Relaxed structures from a DFT study of the reaction PH2C(CH3)3(g) → PHC(CH3)3* + H* (dissociative adsorption) at two bonded surface atoms (bare Si and bare Si) on otherwise H-covered Si(110)

They can include metastable forms and reference structures, such as a clean host or a free molecule. Learned potentials proposed many of the starting structures, and made any amorphous part.

A slab (C4H33PSi60), relaxed in r2SCAN+rVV10 with the first 24 atoms held:
98
Lattice="11.5311 0 0 0 10.8716 0 0 0 27.5" pbc="T T F"
H 0 0.499 6
H 3.844 0.499 6
H 7.687 0.499 6
H 1.922 3.578 6
H 5.766 3.578 6
H 9.609 3.578 6
H 0 5.934 6
H 3.844 5.934 6
H 7.687 5.934 6
H 1.922 9.014 6
H 5.766 9.014 6
H 9.609 9.014 6
Si 0 1.359 7.217
Si 3.844 1.359 7.217
Si 7.687 1.359 7.217
Si 1.922 2.718 7.217
Si 5.766 2.718 7.217
Si 9.609 2.718 7.217
Si 0 6.795 7.217
Si 3.844 6.795 7.217
Si 7.687 6.795 7.217
Si 1.922 8.154 7.217
Si 5.766 8.154 7.217
Si 9.609 8.154 7.217
Si 3.845 0.006 9.136
Si 1.924 4.076 9.128
Si 5.764 4.078 9.135
Si 9.608 4.081 9.127
Si 0.003 5.433 9.128
Si 3.842 5.435 9.13
Si 7.685 5.435 9.131
Si 1.926 9.514 9.129
Si 5.761 9.513 9.13
Si 9.609 9.513 9.128
Si 0.001 10.87 9.13
Si 7.684 10.869 9.125
Si 0.005 1.371 11.04
Si 7.682 1.365 11.037
Si 1.931 2.723 11.047
Si 9.608 2.718 11.042
Si 0.007 6.788 11.048
Si 9.614 8.139 11.037
Si 3.841 1.349 11.069
Si 5.755 2.72 11.06
Si 3.842 6.789 11.052
Si 7.68 6.794 11.052
Si 1.923 8.156 11.051
Si 5.757 8.153 11.051
Si 1.936 9.544 12.95
Si 9.629 9.518 12.934
Si 7.687 10.835 12.92
Si 0.006 0.014 12.955
Si 3.839 0.06 13.038
Si 1.923 4.048 12.989
Si 5.762 4.079 13.001
Si 9.612 4.079 12.962
Si 0.012 5.426 12.968
Si 3.829 5.43 12.978
Si 7.69 5.432 12.978
Si 5.731 9.526 12.959
Si 7.692 1.32 14.821
Si 5.633 2.482 14.756
Si 0.024 1.374 14.871
Si 2.013 2.635 14.867
Si 9.607 2.69 14.853
Si 0.001 6.812 14.863
Si 3.813 6.846 14.86
Si 7.701 6.852 14.85
Si 1.898 8.187 14.861
Si 5.757 8.165 14.877
Si 9.627 8.176 14.852
Si 3.785 1.088 15.168
H 7.698 0.439 16.031
H 11.514 0.485 16.074
H 1.938 3.549 16.058
H 9.575 3.556 16.079
H 3.753 6 16.097
H 7.755 6.021 16.095
H 11.528 5.96 16.094
H 1.89 9.032 16.093
H 5.773 9.019 16.105
H 9.622 9.046 16.069
P 5.991 3.686 16.685
H 5.413 4.97 16.696
H 7.358 3.996 16.816
H 5.695 0.908 17.733
H 3.572 2.273 17.743
C 5.54 2.993 18.343
H 3.575 3.951 18.321
H 7.212 1.585 18.359
C 6.125 1.586 18.472
C 4.016 2.962 18.464
H 7.23 3.971 19.328
H 5.75 4.946 19.302
C 6.142 3.931 19.394
H 5.89 1.201 19.468
H 3.755 2.616 19.468
H 5.877 3.557 20.387

A slab (C4H33PSi60), relaxed in r2SCAN+rVV10 with the first 24 atoms held:
98
Lattice="11.5311 0 0 0 10.8716 0 0 0 27.5" pbc="T T F"
H 0 0.499 6
H 3.844 0.499 6
H 7.687 0.499 6
H 1.922 3.578 6
H 5.766 3.578 6
H 9.609 3.578 6
H 0 5.934 6
H 3.844 5.934 6
H 7.687 5.934 6
H 1.922 9.014 6
H 5.766 9.014 6
H 9.609 9.014 6
Si 0 1.359 7.217
Si 3.844 1.359 7.217
Si 7.687 1.359 7.217
Si 1.922 2.718 7.217
Si 5.766 2.718 7.217
Si 9.609 2.718 7.217
Si 0 6.795 7.217
Si 3.844 6.795 7.217
Si 7.687 6.795 7.217
Si 1.922 8.154 7.217
Si 5.766 8.154 7.217
Si 9.609 8.154 7.217
Si 3.845 0.006 9.136
Si 1.924 4.076 9.129
Si 5.764 4.077 9.135
Si 9.608 4.081 9.126
Si 0.002 5.433 9.128
Si 3.844 5.435 9.129
Si 7.685 5.435 9.131
Si 1.926 9.514 9.128
Si 5.762 9.513 9.13
Si 9.608 9.514 9.129
Si 0.002 10.87 9.129
Si 7.684 10.87 9.128
Si 0.007 1.367 11.041
Si 7.683 1.366 11.041
Si 1.932 2.72 11.047
Si 9.611 2.716 11.037
Si 0.004 6.791 11.046
Si 3.844 6.794 11.048
Si 9.611 8.145 11.042
Si 1.922 8.154 11.046
Si 3.842 1.344 11.072
Si 5.755 2.718 11.06
Si 7.681 6.794 11.051
Si 5.762 8.157 11.053
Si 1.934 9.532 12.948
Si 9.622 9.521 12.946
Si 7.686 10.854 12.94
Si 0.007 0.009 12.957
Si 3.835 0.044 13.035
Si 1.925 4.051 12.986
Si 5.759 4.084 12.996
Si 9.616 4.08 12.951
Si 0.014 5.427 12.964
Si 3.83 5.435 12.971
Si 7.692 5.431 12.975
Si 5.74 9.527 12.965
Si 5.634 2.486 14.744
Si 7.702 1.354 14.844
Si 0.031 1.375 14.867
Si 2.022 2.63 14.858
Si 9.627 2.708 14.851
Si 0.008 6.807 14.864
Si 3.827 6.844 14.856
Si 7.709 6.833 14.859
Si 1.906 8.18 14.863
Si 5.772 8.159 14.88
Si 9.631 8.167 14.858
Si 3.793 1.081 15.153
H 7.7 0.464 16.049
H 11.52 0.492 16.076
H 1.944 3.536 16.057
H 9.611 3.593 16.059
H 0.002 5.951 16.092
H 3.784 5.994 16.089
H 7.762 5.98 16.092
H 1.9 9.031 16.092
H 5.784 9.013 16.109
H 9.628 9.033 16.078
P 5.475 3.637 16.73
H 5.995 4.947 16.754
H 4.105 3.874 16.951
H 8.024 2.311 17.61
H 5.93 0.844 17.731
H 7.981 3.98 18.194
C 6.065 2.935 18.343
C 7.594 2.973 18.361
H 4.464 1.455 18.488
C 5.553 1.505 18.512
H 7.939 2.635 19.342
H 5.842 4.873 19.334
C 5.502 3.841 19.443
H 5.896 1.127 19.48
H 4.411 3.833 19.456
H 5.853 3.472 20.411

A slab (C4H33PSi60), relaxed in r2SCAN+rVV10 with the first 24 atoms held:
98
Lattice="11.5311 0 0 0 10.8716 0 0 0 27.5" pbc="T T F"
H 0 0.499 6
H 3.844 0.499 6
H 7.687 0.499 6
H 1.922 3.578 6
H 5.766 3.578 6
H 9.609 3.578 6
H 0 5.934 6
H 3.844 5.934 6
H 7.687 5.934 6
H 1.922 9.014 6
H 5.766 9.014 6
H 9.609 9.014 6
Si 0 1.359 7.217
Si 3.844 1.359 7.217
Si 7.687 1.359 7.217
Si 1.922 2.718 7.217
Si 5.766 2.718 7.217
Si 9.609 2.718 7.217
Si 0 6.795 7.217
Si 3.844 6.795 7.217
Si 7.687 6.795 7.217
Si 1.922 8.154 7.217
Si 5.766 8.154 7.217
Si 9.609 8.154 7.217
Si 3.845 0.009 9.142
Si 1.923 4.074 9.128
Si 5.764 4.073 9.143
Si 9.609 4.082 9.127
Si 0.004 5.435 9.13
Si 3.843 5.431 9.123
Si 7.683 5.434 9.129
Si 1.927 9.516 9.129
Si 5.76 9.514 9.13
Si 9.609 9.515 9.128
Si 0.001 10.869 9.127
Si 7.683 10.869 9.123
Si 0.004 1.361 11.04
Si 7.681 1.364 11.034
Si 1.929 2.715 11.045
Si 9.61 2.713 11.037
Si 0.009 6.795 11.048
Si 3.841 6.795 11.032
Si 7.679 6.8 11.043
Si 9.612 8.142 11.038
Si 3.841 1.344 11.086
Si 5.754 2.717 11.077
Si 1.927 8.164 11.052
Si 5.755 8.159 11.053
Si 9.616 4.079 12.95
Si 3.822 5.433 12.944
Si 9.62 9.506 12.948
Si 7.682 10.833 12.916
Si 1.922 4.045 12.979
Si 5.764 4.104 13.008
Si 0.014 5.425 12.962
Si 7.698 5.438 12.961
Si 1.944 9.541 12.963
Si 5.726 9.525 12.971
Si 0.003 10.868 12.952
Si 3.842 0.073 13.074
Si 7.69 1.339 14.803
Si 5.636 2.538 14.779
Si 9.62 2.689 14.837
Si 3.815 6.823 14.828
Si 0.028 1.363 14.855
Si 2.006 2.638 14.862
Si 0.001 6.801 14.865
Si 7.694 6.819 14.854
Si 5.757 8.142 14.877
Si 1.902 8.17 14.865
Si 9.617 8.153 14.865
Si 3.804 1.127 15.208
H 7.68 0.463 16.02
H 1.859 3.555 16.039
H 3.771 5.916 16.017
H 11.515 0.485 16.067
H 9.604 3.555 16.062
H 0.001 5.942 16.092
H 7.72 5.933 16.064
H 1.907 9.009 16.102
H 5.762 8.981 16.114
H 9.615 9.026 16.081
P 6.209 3.206 16.943
H 7.533 3.686 17.028
H 3.422 4.309 17.404
H 5.375 6.045 17.37
H 6.358 1.919 17.491
H 3.628 2.777 18.254
C 3.863 3.844 18.284
C 5.696 5.584 18.303
C 5.367 4.093 18.358
H 6.766 5.763 18.425
H 5.171 6.087 19.121
H 3.388 4.274 19.17
C 5.947 3.485 19.639
H 5.686 2.43 19.739
H 7.034 3.582 19.684
H 5.529 4.021 20.496
